Relaxed structures from a DFT study of P on Se's site next to interstitial H in WSe2 (P63/mmc); 2H polytype, at the measured lattice

They can include metastable forms, forms that only their symmetry keeps from distorting, and reference structures, such as a clean host or a free molecule. Many lattices were held, and may come from another functional. Learned potentials proposed many of the starting structures, and made any amorphous part.

A supercell with the defect (1 H, 1 P, 47 Se and 24 W atoms), relaxed in r2SCAN:
73
Lattice="-9.846 5.6846 0 -9.846 -5.6846 0 3.282 0 12.96" pbc="T T T"
Se -8.189 -4.745 1.576
Se -13.122 -1.896 1.561
Se -9.82 -1.911 1.554
Se -6.557 -1.899 1.575
Se -3.277 -1.887 1.577
Se -8.207 0.941 1.578
Se -4.935 0.934 1.554
Se -1.614 0.934 1.555
Se -14.76 0.967 1.556
Se -11.482 0.968 1.555
Se -9.838 3.788 1.574
Se -6.576 3.776 1.555
W -9.833 -3.794 3.233
W -6.546 -3.791 3.24
W -8.2 -0.96 3.238
W -14.791 -0.931 3.214
W -11.447 -0.931 3.212
W -4.921 -0.941 3.24
W -1.627 -0.942 3.239
W -13.119 1.897 3.234
W -9.848 1.895 3.239
W -6.557 1.892 3.231
W -3.273 1.858 3.212
W -8.192 4.727 3.24
P -13.118 -1.897 4.604
Se -8.194 -4.742 4.902
Se -9.852 -1.901 4.902
Se -6.557 -1.898 4.908
Se -3.275 -1.893 4.902
Se -14.752 0.937 4.903
Se -11.489 0.935 4.903
Se -8.202 0.943 4.899
Se -4.912 0.96 4.902
Se -1.636 0.959 4.903
Se -9.84 3.788 4.908
Se -6.544 3.783 4.903
H -13.112 -1.897 6.01
Se -9.857 -3.788 8.053
Se -6.575 -3.788 8.053
Se -14.783 -0.944 8.057
Se -11.495 -0.945 8.06
Se -8.216 -0.946 8.054
Se -4.936 -0.945 8.052
Se -1.652 -0.946 8.053
Se -13.138 1.898 8.052
Se -9.858 1.897 8.052
Se -6.576 1.896 8.054
Se -3.293 1.894 8.058
Se -8.216 4.739 8.052
W -8.218 -4.736 9.719
W -13.141 -1.893 9.723
W -9.857 -1.895 9.722
W -6.576 -1.893 9.72
W -3.295 -1.893 9.718
W -8.218 0.949 9.72
W -4.938 0.948 9.72
W -1.651 0.948 9.721
W -14.781 0.951 9.719
W -11.5 0.951 9.721
W -9.858 3.791 9.718
W -6.578 3.79 9.72
Se -9.855 -3.788 11.388
Se -6.575 -3.788 11.386
Se -14.781 -0.943 11.387
Se -11.497 -0.945 11.388
Se -8.215 -0.945 11.387
Se -4.933 -0.945 11.386
Se -1.652 -0.947 11.386
Se -13.139 1.898 11.386
Se -9.856 1.899 11.386
Se -6.576 1.896 11.387
Se -3.293 1.895 11.386
Se -8.216 4.739 11.386

A supercell with the defect (1 H, 1 P, 47 Se and 24 W atoms), relaxed in HSE06:
73
Lattice="-9.846 5.6846 0 -9.846 -5.6846 0 3.282 0 12.96" pbc="T T T"
Se -8.189 -4.742 1.588
Se -13.12 -1.895 1.577
Se -9.818 -1.908 1.566
Se -6.555 -1.897 1.586
Se -3.275 -1.886 1.588
Se -8.204 0.943 1.589
Se -4.933 0.936 1.566
Se -1.613 0.936 1.567
Se -14.76 0.969 1.567
Se -11.479 0.97 1.567
Se -9.836 3.79 1.585
Se -6.574 3.779 1.567
W -9.833 -3.792 3.232
W -6.545 -3.789 3.239
W -8.197 -0.958 3.237
W -14.79 -0.929 3.214
W -11.444 -0.929 3.211
W -4.92 -0.94 3.238
W -1.625 -0.941 3.237
W -13.118 1.897 3.232
W -9.846 1.898 3.237
W -6.554 1.894 3.23
W -3.271 1.858 3.212
W -8.191 4.729 3.239
P -13.116 -1.895 4.599
Se -8.194 -4.74 4.888
Se -9.848 -1.899 4.888
Se -6.555 -1.896 4.894
Se -3.274 -1.892 4.886
Se -14.751 0.94 4.889
Se -11.487 0.938 4.888
Se -8.199 0.945 4.884
Se -4.912 0.96 4.888
Se -1.634 0.958 4.889
Se -9.838 3.79 4.894
Se -6.544 3.785 4.889
H -13.111 -1.897 6.005
Se -9.859 -3.789 8.067
Se -6.577 -3.79 8.067
Se -14.785 -0.946 8.071
Se -11.497 -0.946 8.073
Se -8.218 -0.948 8.068
Se -4.937 -0.947 8.066
Se -1.653 -0.947 8.067
Se -13.14 1.896 8.066
Se -9.859 1.895 8.067
Se -6.578 1.894 8.067
Se -3.295 1.892 8.072
Se -8.218 4.737 8.066
W -8.219 -4.738 9.72
W -13.143 -1.895 9.724
W -9.859 -1.897 9.723
W -6.578 -1.895 9.721
W -3.296 -1.895 9.719
W -14.783 0.949 9.72
W -11.501 0.949 9.722
W -8.22 0.947 9.721
W -4.939 0.946 9.721
W -1.653 0.946 9.722
W -9.86 3.79 9.72
W -6.579 3.788 9.721
Se -9.857 -3.79 11.376
Se -6.577 -3.79 11.374
Se -14.782 -0.945 11.375
Se -11.499 -0.947 11.376
Se -8.217 -0.947 11.375
Se -4.935 -0.947 11.374
Se -1.654 -0.949 11.374
Se -13.141 1.896 11.374
Se -9.858 1.897 11.374
Se -6.578 1.894 11.375
Se -3.295 1.893 11.375
Se -8.218 4.737 11.374

A supercell with the defect (1 H, 1 P, 47 Se and 24 W atoms), relaxed in PBEsol:
73
Lattice="-9.846 5.6846 0 -9.846 -5.6846 0 3.282 0 12.96" pbc="T T T"
Se -9.817 -1.911 1.548
Se -4.931 0.933 1.547
Se -1.611 0.933 1.548
Se -14.759 0.966 1.55
Se -11.48 0.967 1.549
Se -6.574 3.776 1.55
Se -8.188 -4.745 1.571
Se -13.119 -1.897 1.561
Se -6.555 -1.899 1.567
Se -3.274 -1.889 1.571
Se -8.204 0.941 1.572
Se -9.835 3.787 1.568
W -9.831 -3.794 3.232
W -6.544 -3.791 3.238
W -8.196 -0.96 3.236
W -14.79 -0.931 3.214
W -11.442 -0.93 3.21
W -4.918 -0.942 3.237
W -1.624 -0.943 3.236
W -13.116 1.896 3.231
W -9.845 1.895 3.236
W -6.553 1.892 3.229
W -3.27 1.854 3.211
W -8.19 4.727 3.238
P -13.114 -1.898 4.61
Se -8.192 -4.742 4.903
Se -9.848 -1.901 4.904
Se -6.554 -1.898 4.909
Se -3.272 -1.893 4.902
Se -14.75 0.938 4.905
Se -11.486 0.936 4.904
Se -8.199 0.942 4.9
Se -4.91 0.958 4.903
Se -1.633 0.956 4.905
Se -9.837 3.787 4.909
Se -6.542 3.782 4.905
H -13.105 -1.898 6.039
Se -13.142 1.899 8.05
Se -9.86 -3.787 8.051
Se -6.579 -3.787 8.05
Se -14.786 -0.944 8.055
Se -11.498 -0.944 8.057
Se -8.219 -0.945 8.051
Se -4.938 -0.945 8.05
Se -1.655 -0.945 8.05
Se -9.861 1.898 8.05
Se -6.579 1.896 8.051
Se -3.296 1.894 8.056
Se -8.219 4.74 8.05
W -8.221 -4.735 9.72
W -13.144 -1.893 9.724
W -9.86 -1.894 9.723
W -6.579 -1.893 9.721
W -3.298 -1.893 9.72
W -8.221 0.949 9.721
W -4.941 0.949 9.722
W -1.654 0.949 9.722
W -14.784 0.951 9.72
W -11.503 0.951 9.722
W -9.862 3.792 9.72
W -6.581 3.79 9.721
Se -9.858 -3.787 11.393
Se -6.578 -3.788 11.39
Se -14.783 -0.943 11.392
Se -11.5 -0.944 11.392
Se -8.217 -0.945 11.391
Se -4.936 -0.944 11.392
Se -1.655 -0.946 11.391
Se -13.142 1.898 11.391
Se -9.859 1.899 11.391
Se -6.579 1.897 11.392
Se -3.296 1.896 11.391
Se -8.219 4.739 11.39

A supercell with the defect (1 H, 1 P, 47 Se and 24 W atoms), relaxed in RPBE:
73
Lattice="-9.846 5.6846 0 -9.846 -5.6846 0 3.282 0 12.96" pbc="T T T"
Se -13.125 -1.894 1.541
Se -9.824 -1.907 1.529
Se -4.939 0.935 1.528
Se -1.616 0.936 1.529
Se -14.764 0.97 1.531
Se -11.485 0.972 1.529
Se -9.841 3.79 1.55
Se -6.579 3.779 1.53
Se -8.193 -4.742 1.552
Se -6.56 -1.896 1.552
Se -3.279 -1.885 1.552
Se -8.21 0.944 1.553
W -9.837 -3.79 3.233
W -6.549 -3.789 3.24
W -8.203 -0.956 3.237
W -14.796 -0.928 3.214
W -11.447 -0.927 3.211
W -4.923 -0.939 3.24
W -1.629 -0.94 3.239
W -13.122 1.899 3.233
W -9.851 1.898 3.238
W -6.559 1.894 3.231
W -3.276 1.857 3.211
W -8.195 4.73 3.24
P -13.12 -1.895 4.619
Se -8.199 -4.739 4.926
Se -9.854 -1.897 4.926
Se -6.56 -1.895 4.931
Se -3.278 -1.891 4.925
Se -14.754 0.939 4.927
Se -11.493 0.938 4.926
Se -8.204 0.945 4.922
Se -4.915 0.962 4.926
Se -1.639 0.961 4.926
Se -9.842 3.791 4.931
Se -6.547 3.784 4.926
H -13.112 -1.896 6.034
Se -9.854 -3.79 8.031
Se -6.573 -3.791 8.029
Se -14.781 -0.946 8.035
Se -11.492 -0.947 8.035
Se -8.213 -0.948 8.03
Se -4.932 -0.948 8.03
Se -1.649 -0.949 8.028
Se -13.136 1.895 8.028
Se -9.855 1.894 8.03
Se -6.573 1.893 8.029
Se -3.29 1.891 8.034
Se -8.213 4.736 8.028
W -8.214 -4.739 9.72
W -13.138 -1.896 9.723
W -9.855 -1.897 9.722
W -6.574 -1.896 9.719
W -3.291 -1.896 9.719
W -14.779 0.949 9.72
W -11.498 0.948 9.721
W -8.215 0.946 9.72
W -4.935 0.946 9.72
W -1.649 0.945 9.721
W -9.856 3.789 9.719
W -6.576 3.787 9.72
Se -9.852 -3.79 11.411
Se -6.572 -3.79 11.41
Se -14.778 -0.946 11.409
Se -11.494 -0.947 11.412
Se -8.211 -0.948 11.411
Se -4.93 -0.948 11.409
Se -1.648 -0.949 11.411
Se -13.136 1.895 11.411
Se -9.853 1.897 11.409
Se -6.572 1.894 11.412
Se -3.29 1.892 11.41
Se -8.213 4.735 11.41
